Relaxed structures from a DFT study of As on Si's site at the Lomer edge dislocation in Si (Fd-3m)

They can include metastable forms and reference structures, such as a clean host or a free molecule. Learned potentials proposed many of the starting structures, and made any amorphous part.

The defect in the dipole's cell (AsSi559, charge +1), relaxed in r2SCAN:
560
Lattice="19.118 -19.3038 -1.9265 19.1181 19.3038 1.9234 0 0 15.3992" pbc="T T T"
Si 19.199 -17.25 -0.001
Si 21.215 -15.866 -0.002
Si 17.391 -15.841 -0.002
Si 15.895 -11.679 -0.001
Si 19.629 -11.739 -0.002
Si 23.469 -11.733 -0.002
Si 12.126 -11.551 -0.002
Si 25.449 -10.369 -0.002
Si 10.195 -10.285 -0.001
Si 14.052 -10.291 -0.001
Si 17.784 -10.318 -0.001
Si 21.552 -10.345 -0.002
Si 8.272 -6.469 -0.001
Si 12.114 -6.469 -0.001
Si 15.824 -6.309 -0.001
Si 19.528 -6.195 -0.002
Si 23.395 -6.166 -0.002
Si 27.35 -6.036 -0.002
Si 31.276 -6.036 -0.002
Si 10.193 -5.236 -0.001
Si 6.489 -5.02 -0.001
Si 13.897 -5.021 -0.001
Si 17.577 -4.816 -0.002
Si 21.393 -4.807 -0.002
Si 25.289 -4.74 -0.003
Si 33.338 -4.742 -0.003
Si 29.313 -4.575 -0.004
Si 9.002 -1.243 -0.001
Si 11.384 -1.244 -0.001
Si 5.411 -0.765 0
Si 14.974 -0.765 -0.001
Si 1.541 -0.71 0
Si 18.844 -0.711 -0.001
Si 22.714 -0.672 -0.002
Si 35.907 -0.669 -0.003
Si 31.969 -0.553 -0.002
Si 26.646 -0.549 0.006
Si 18.85 -18.593 1.924
Si 17.581 -14.486 1.924
Si 21.395 -14.496 1.923
Si 19.533 -13.106 1.923
Si 23.396 -13.135 1.923
Si 15.829 -12.991 1.923
Si 10.193 -9.006 1.925
Si 14.049 -9.008 1.924
Si 17.782 -8.983 1.923
Si 21.551 -8.954 1.923
Si 25.449 -8.934 1.923
Si 29.312 -8.927 1.923
Si 8.261 -7.743 1.924
Si 12.126 -7.744 1.924
Si 15.893 -7.622 1.923
Si 19.627 -7.561 1.923
Si 23.47 -7.568 1.922
Si 27.376 -7.484 1.922
Si 10.193 -3.991 1.924
Si 6.583 -3.72 1.925
Si 13.803 -3.721 1.924
Si 17.385 -3.46 1.923
Si 21.211 -3.438 1.923
Si 25.158 -3.344 1.922
Si 33.467 -3.345 1.923
Si 29.318 -3.116 1.922
Si 8.504 -2.476 1.924
Si 11.882 -2.477 1.924
Si 4.986 -2.097 1.925
Si 15.399 -2.097 1.923
Si 19.195 -2.054 1.923
Si 23.052 -2.023 1.923
Si 35.571 -2.021 1.922
Si 27.06 -1.903 1.922
Si 31.569 -1.9 1.922
Si 7.938 1.896 1.924
Si 12.448 1.895 1.924
Si 3.938 2.021 1.925
Si 16.45 2.021 1.924
Si 20.309 2.052 1.923
Si 24.094 2.085 1.923
Si 34.523 2.096 1.922
As 27.617 2.483 1.922
Si 31.011 2.47 1.923
Si 10.193 3.111 1.924
Si 6.043 3.344 1.924
Si 14.343 3.343 1.924
Si 18.291 3.438 1.924
Si 22.113 3.469 1.924
Si 32.932 3.727 1.922
Si 25.641 3.755 1.923
Si 29.355 4.016 1.922
Si 8.257 7.484 1.924
Si 12.13 7.483 1.924
Si 16.035 7.57 1.924
Si 19.877 7.564 1.924
Si 23.611 7.629 1.923
Si 27.379 7.76 1.923
Si 10.193 8.927 1.924
Si 14.056 8.935 1.924
Si 17.952 8.957 1.924
Si 21.719 8.988 1.923
Si 25.452 9.017 1.923
Si 23.68 12.996 1.923
Si 16.112 13.136 1.924
Si 19.976 13.109 1.924
Si 18.112 14.497 1.924
Si 21.927 14.489 1.924
Si 19.201 -17.25 3.849
Si 21.217 -15.866 3.848
Si 17.394 -15.841 3.849
Si 15.894 -11.68 3.849
Si 19.629 -11.739 3.848
Si 23.469 -11.733 3.847
Si 12.123 -11.558 3.847
Si 25.449 -10.369 3.848
Si 10.194 -10.288 3.848
Si 14.049 -10.295 3.846
Si 17.784 -10.318 3.848
Si 21.552 -10.345 3.848
Si 8.272 -6.47 3.85
Si 12.114 -6.47 3.849
Si 15.824 -6.31 3.848
Si 19.528 -6.195 3.848
Si 23.395 -6.166 3.847
Si 27.35 -6.036 3.847
Si 31.276 -6.036 3.848
Si 10.193 -5.236 3.849
Si 6.489 -5.021 3.849
Si 13.897 -5.022 3.849
Si 17.576 -4.816 3.848
Si 21.393 -4.807 3.848
Si 25.288 -4.741 3.848
Si 33.338 -4.742 3.848
Si 29.313 -4.575 3.849
Si 9.002 -1.243 3.849
Si 11.384 -1.244 3.849
Si 5.411 -0.765 3.85
Si 14.974 -0.765 3.848
Si 1.541 -0.71 3.85
Si 18.844 -0.711 3.848
Si 22.714 -0.672 3.848
Si 35.906 -0.669 3.847
Si 26.646 -0.55 3.839
Si 31.968 -0.553 3.847
Si 7.545 0.546 3.849
Si 12.84 0.546 3.849
Si 3.604 0.669 3.85
Si 16.781 0.668 3.849
Si 20.652 0.71 3.85
Si 34.1 0.766 3.849
Si 10.193 4.572 3.849
Si 6.169 4.741 3.849
Si 14.217 4.74 3.849
Si 18.109 4.807 3.849
Si 33.019 5.024 3.849
Si 8.231 6.036 3.849
Si 12.155 6.035 3.849
Si 16.107 6.168 3.849
Si 19.971 6.198 3.849
Si 23.672 6.315 3.845
Si 27.389 6.486 3.846
Si 31.235 6.472 3.841
Si 17.955 10.347 3.849
Si 21.723 10.322 3.849
Si 25.455 10.299 3.849
Si 14.057 10.369 3.849
Si 16.036 11.734 3.849
Si 19.877 11.742 3.849
Si 23.611 11.684 3.848
Si 12.13 11.82 3.849
Si 22.118 15.844 3.849
Si 18.293 15.867 3.849
Si 20.309 17.251 3.848
Si 24.519 0.766 3.856
Si 28.138 1.214 3.894
Si 30.521 1.248 3.855
Si 21.923 4.818 3.852
Si 25.61 5.036 3.866
Si 29.304 5.245 3.861
Si 18.852 -18.593 5.774
Si 17.582 -14.485 5.773
Si 21.396 -14.496 5.773
Si 19.534 -13.106 5.773
Si 23.397 -13.135 5.772
Si 15.83 -12.991 5.774
Si 10.193 -9.009 5.774
Si 14.048 -9.01 5.772
Si 17.782 -8.983 5.773
Si 21.551 -8.954 5.772
Si 25.449 -8.933 5.772
Si 29.312 -8.927 5.772
Si 8.261 -7.745 5.774
Si 12.125 -7.746 5.773
Si 15.892 -7.623 5.772
Si 19.627 -7.561 5.773
Si 23.47 -7.568 5.773
Si 27.376 -7.483 5.773
Si 10.193 -3.991 5.774
Si 6.583 -3.721 5.774
Si 13.803 -3.722 5.774
Si 17.385 -3.46 5.773
Si 21.212 -3.437 5.772
Si 25.162 -3.339 5.769
Si 33.467 -3.344 5.773
Si 29.316 -3.111 5.772
Si 8.504 -2.476 5.774
Si 11.882 -2.477 5.774
Si 4.986 -2.098 5.775
Si 15.399 -2.098 5.773
Si 19.195 -2.054 5.774
Si 23.053 -2.021 5.774
Si 35.571 -2.021 5.773
Si 27.062 -1.891 5.775
Si 31.57 -1.897 5.775
Si 7.939 1.896 5.774
Si 12.446 1.895 5.774
Si 3.939 2.022 5.774
Si 16.446 2.021 5.774
Si 20.302 2.053 5.774
Si 24.093 2.098 5.779
Si 34.526 2.099 5.773
Si 27.621 2.495 5.786
Si 31.008 2.482 5.782
Si 10.192 3.111 5.774
Si 6.044 3.344 5.774
Si 14.341 3.343 5.774
Si 18.286 3.437 5.774
Si 22.109 3.462 5.776
Si 25.689 3.72 5.78
Si 32.931 3.724 5.774
Si 29.32 3.995 5.782
Si 8.257 7.484 5.774
Si 12.13 7.483 5.774
Si 16.036 7.57 5.774
Si 19.877 7.564 5.774
Si 23.613 7.625 5.774
Si 27.379 7.753 5.777
Si 10.193 8.927 5.774
Si 14.056 8.934 5.774
Si 17.953 8.957 5.774
Si 21.721 8.985 5.772
Si 25.454 9.014 5.773
Si 23.68 12.996 5.773
Si 16.112 13.136 5.774
Si 19.976 13.109 5.774
Si 18.112 14.497 5.774
Si 21.927 14.489 5.773
Si 19.202 -17.249 7.698
Si 21.218 -15.866 7.698
Si 17.394 -15.841 7.698
Si 15.895 -11.679 7.699
Si 19.63 -11.739 7.698
Si 23.469 -11.732 7.697
Si 12.127 -11.552 7.698
Si 25.449 -10.368 7.698
Si 10.194 -10.29 7.699
Si 14.052 -10.292 7.698
Si 17.785 -10.318 7.698
Si 21.553 -10.344 7.698
Si 8.273 -6.471 7.699
Si 12.114 -6.471 7.698
Si 15.823 -6.312 7.698
Si 19.528 -6.194 7.697
Si 23.396 -6.164 7.696
Si 27.351 -6.034 7.697
Si 31.276 -6.035 7.697
Si 10.193 -5.237 7.699
Si 6.49 -5.022 7.699
Si 13.897 -5.023 7.698
Si 17.575 -4.817 7.698
Si 21.393 -4.806 7.698
Si 25.29 -4.737 7.696
Si 33.338 -4.741 7.698
Si 29.313 -4.572 7.698
Si 9.002 -1.244 7.699
Si 11.384 -1.244 7.699
Si 5.411 -0.765 7.699
Si 14.973 -0.765 7.698
Si 1.542 -0.71 7.7
Si 18.844 -0.711 7.698
Si 22.716 -0.668 7.699
Si 35.908 -0.668 7.697
Si 26.66 -0.543 7.699
Si 31.968 -0.546 7.698
Si 7.545 0.546 7.699
Si 12.839 0.546 7.699
Si 3.605 0.669 7.7
Si 16.78 0.668 7.698
Si 20.652 0.71 7.699
Si 24.525 0.764 7.701
Si 34.101 0.766 7.698
Si 28.127 1.238 7.7
Si 30.509 1.241 7.702
Si 10.193 4.572 7.699
Si 6.17 4.741 7.699
Si 14.216 4.74 7.699
Si 18.108 4.808 7.699
Si 21.923 4.818 7.7
Si 25.606 5.028 7.702
Si 33.02 5.026 7.699
Si 29.314 5.246 7.703
Si 8.231 6.036 7.699
Si 12.154 6.036 7.699
Si 16.107 6.168 7.699
Si 19.971 6.197 7.699
Si 23.676 6.312 7.699
Si 27.39 6.474 7.699
Si 31.237 6.475 7.697
Si 17.955 10.347 7.699
Si 21.723 10.321 7.698
Si 25.456 10.297 7.698
Si 14.057 10.37 7.699
Si 16.037 11.734 7.699
Si 19.878 11.741 7.698
Si 23.612 11.683 7.698
Si 12.13 11.82 7.699
Si 22.118 15.844 7.698
Si 18.294 15.867 7.699
Si 20.309 17.251 7.698
Si 18.852 -18.593 9.623
Si 17.582 -14.485 9.622
Si 21.396 -14.496 9.622
Si 19.534 -13.106 9.623
Si 23.397 -13.134 9.622
Si 15.83 -12.991 9.623
Si 10.193 -9.009 9.623
Si 14.048 -9.01 9.625
Si 17.783 -8.983 9.623
Si 21.552 -8.953 9.622
Si 25.449 -8.933 9.622
Si 29.312 -8.926 9.622
Si 8.261 -7.745 9.624
Si 12.125 -7.745 9.624
Si 15.892 -7.623 9.624
Si 19.627 -7.561 9.623
Si 23.471 -7.566 9.622
Si 27.376 -7.482 9.622
Si 10.193 -3.991 9.624
Si 6.583 -3.721 9.624
Si 13.803 -3.722 9.623
Si 17.385 -3.46 9.622
Si 21.212 -3.437 9.622
Si 25.161 -3.34 9.622
Si 33.466 -3.343 9.622
Si 29.315 -3.11 9.622
Si 8.504 -2.476 9.623
Si 11.882 -2.477 9.624
Si 4.986 -2.098 9.624
Si 15.399 -2.098 9.623
Si 19.195 -2.054 9.623
Si 23.053 -2.022 9.623
Si 35.571 -2.021 9.622
Si 27.059 -1.896 9.622
Si 31.57 -1.897 9.622
Si 7.939 1.896 9.624
Si 12.446 1.895 9.624
Si 3.939 2.022 9.624
Si 16.446 2.021 9.623
Si 20.303 2.054 9.623
Si 24.099 2.1 9.623
Si 34.527 2.1 9.621
Si 27.625 2.483 9.621
Si 31.006 2.481 9.623
Si 10.192 3.111 9.624
Si 6.044 3.344 9.624
Si 14.34 3.343 9.624
Si 18.286 3.437 9.623
Si 22.111 3.46 9.623
Si 25.698 3.72 9.622
Si 32.93 3.722 9.622
Si 29.316 3.993 9.622
Si 8.257 7.484 9.624
Si 12.13 7.483 9.624
Si 16.035 7.57 9.624
Si 19.876 7.564 9.623
Si 23.611 7.626 9.623
Si 27.379 7.752 9.622
Si 10.193 8.927 9.624
Si 14.055 8.935 9.624
Si 17.952 8.957 9.624
Si 21.721 8.986 9.623
Si 25.454 9.012 9.623
Si 23.681 12.995 9.623
Si 16.112 13.136 9.624
Si 19.977 13.108 9.623
Si 18.113 14.497 9.623
Si 21.928 14.488 9.623
Si 19.201 -17.25 11.548
Si 21.217 -15.866 11.547
Si 17.394 -15.841 11.547
Si 15.894 -11.679 11.548
Si 19.629 -11.739 11.547
Si 23.469 -11.732 11.547
Si 12.123 -11.557 11.549
Si 25.449 -10.368 11.547
Si 10.194 -10.288 11.549
Si 17.784 -10.318 11.548
Si 21.552 -10.344 11.547
Si 8.272 -6.47 11.548
Si 12.114 -6.47 11.548
Si 15.824 -6.309 11.548
Si 19.529 -6.194 11.548
Si 23.397 -6.164 11.548
Si 27.351 -6.034 11.547
Si 31.275 -6.035 11.548
Si 10.193 -5.236 11.549
Si 6.489 -5.021 11.549
Si 13.897 -5.022 11.548
Si 17.577 -4.815 11.548
Si 21.393 -4.806 11.547
Si 25.29 -4.736 11.548
Si 33.337 -4.741 11.547
Si 29.313 -4.572 11.546
Si 9.002 -1.244 11.548
Si 11.383 -1.244 11.549
Si 5.411 -0.765 11.549
Si 14.973 -0.765 11.548
Si 1.542 -0.71 11.549
Si 18.844 -0.711 11.548
Si 22.716 -0.668 11.547
Si 35.908 -0.668 11.546
Si 26.66 -0.543 11.546
Si 31.968 -0.546 11.546
Si 7.545 0.546 11.549
Si 12.839 0.546 11.548
Si 3.605 0.669 11.549
Si 16.78 0.668 11.548
Si 20.652 0.71 11.547
Si 24.525 0.764 11.545
Si 34.101 0.766 11.545
Si 28.127 1.238 11.543
Si 30.509 1.241 11.544
Si 10.193 4.572 11.549
Si 6.17 4.741 11.549
Si 14.216 4.74 11.549
Si 18.108 4.808 11.548
Si 21.923 4.818 11.547
Si 25.606 5.028 11.543
Si 33.02 5.026 11.545
Si 29.314 5.246 11.542
Si 8.231 6.036 11.549
Si 12.154 6.036 11.549
Si 16.106 6.168 11.549
Si 19.971 6.197 11.548
Si 23.676 6.311 11.547
Si 27.39 6.474 11.546
Si 31.237 6.475 11.545
Si 17.955 10.348 11.549
Si 21.723 10.321 11.548
Si 25.456 10.297 11.547
Si 14.057 10.37 11.549
Si 16.036 11.734 11.549
Si 19.878 11.741 11.549
Si 23.611 11.683 11.548
Si 12.13 11.821 11.549
Si 22.118 15.844 11.548
Si 18.294 15.867 11.548
Si 20.31 17.251 11.548
Si 14.049 -10.295 11.551
Si 18.85 -18.593 13.473
Si 17.581 -14.486 13.472
Si 21.395 -14.496 13.472
Si 19.533 -13.106 13.472
Si 23.396 -13.135 13.472
Si 15.829 -12.991 13.473
Si 10.193 -9.007 13.473
Si 14.049 -9.007 13.473
Si 17.783 -8.983 13.473
Si 21.551 -8.954 13.472
Si 25.449 -8.933 13.472
Si 29.312 -8.927 13.472
Si 8.261 -7.743 13.474
Si 12.126 -7.744 13.473
Si 15.894 -7.621 13.473
Si 19.627 -7.561 13.472
Si 23.47 -7.568 13.472
Si 27.376 -7.483 13.472
Si 10.193 -3.991 13.474
Si 6.583 -3.72 13.474
Si 13.803 -3.721 13.473
Si 17.386 -3.46 13.473
Si 21.212 -3.437 13.472
Si 25.162 -3.338 13.475
Si 33.467 -3.344 13.472
Si 29.317 -3.111 13.472
Si 8.504 -2.476 13.473
Si 11.882 -2.477 13.474
Si 4.986 -2.097 13.474
Si 15.4 -2.097 13.473
Si 19.195 -2.053 13.472
Si 23.053 -2.021 13.471
Si 35.571 -2.021 13.471
Si 27.062 -1.89 13.47
Si 31.57 -1.897 13.469
Si 7.939 1.896 13.474
Si 12.446 1.895 13.473
Si 3.939 2.021 13.474
Si 16.446 2.021 13.473
Si 20.302 2.053 13.471
Si 24.093 2.098 13.467
Si 34.526 2.099 13.469
Si 27.621 2.495 13.457
Si 31.008 2.482 13.463
Si 10.192 3.111 13.474
Si 6.044 3.344 13.474
Si 14.341 3.343 13.474
Si 18.286 3.437 13.473
Si 22.108 3.461 13.471
Si 25.689 3.72 13.465
Si 32.932 3.724 13.469
Si 29.32 3.995 13.463
Si 8.257 7.484 13.474
Si 12.13 7.483 13.474
Si 16.035 7.57 13.474
Si 19.877 7.564 13.472
Si 23.613 7.625 13.471
Si 27.379 7.754 13.467
Si 10.193 8.927 13.473
Si 14.055 8.935 13.474
Si 17.952 8.957 13.474
Si 21.721 8.985 13.474
Si 25.454 9.014 13.473
Si 23.68 12.996 13.472
Si 16.112 13.137 13.474
Si 19.976 13.109 13.473
Si 18.112 14.497 13.473
Si 21.927 14.489 13.473
Si 28.139 1.215 15.349
Si 7.545 0.546 15.399
Si 12.84 0.546 15.398
Si 3.604 0.669 15.399
Si 16.781 0.668 15.397
Si 20.653 0.71 15.396
Si 24.519 0.766 15.39
Si 34.101 0.766 15.394
Si 30.522 1.247 15.39
Si 10.193 4.572 15.398
Si 6.169 4.741 15.398
Si 14.217 4.74 15.398
Si 18.109 4.807 15.398
Si 21.923 4.818 15.395
Si 25.61 5.036 15.38
Si 33.019 5.025 15.394
Si 29.304 5.245 15.383
Si 8.231 6.036 15.398
Si 12.154 6.036 15.398
Si 16.107 6.168 15.399
Si 19.971 6.198 15.398
Si 23.672 6.315 15.4
Si 27.39 6.486 15.398
Si 31.235 6.472 15.401
Si 17.955 10.348 15.398
Si 21.723 10.322 15.397
Si 25.455 10.299 15.396
Si 14.057 10.37 15.399
Si 16.036 11.734 15.399
Si 19.877 11.742 15.398
Si 23.611 11.685 15.397
Si 12.13 11.821 15.398
Si 22.118 15.844 15.398
Si 18.294 15.867 15.398
Si 20.309 17.251 15.398
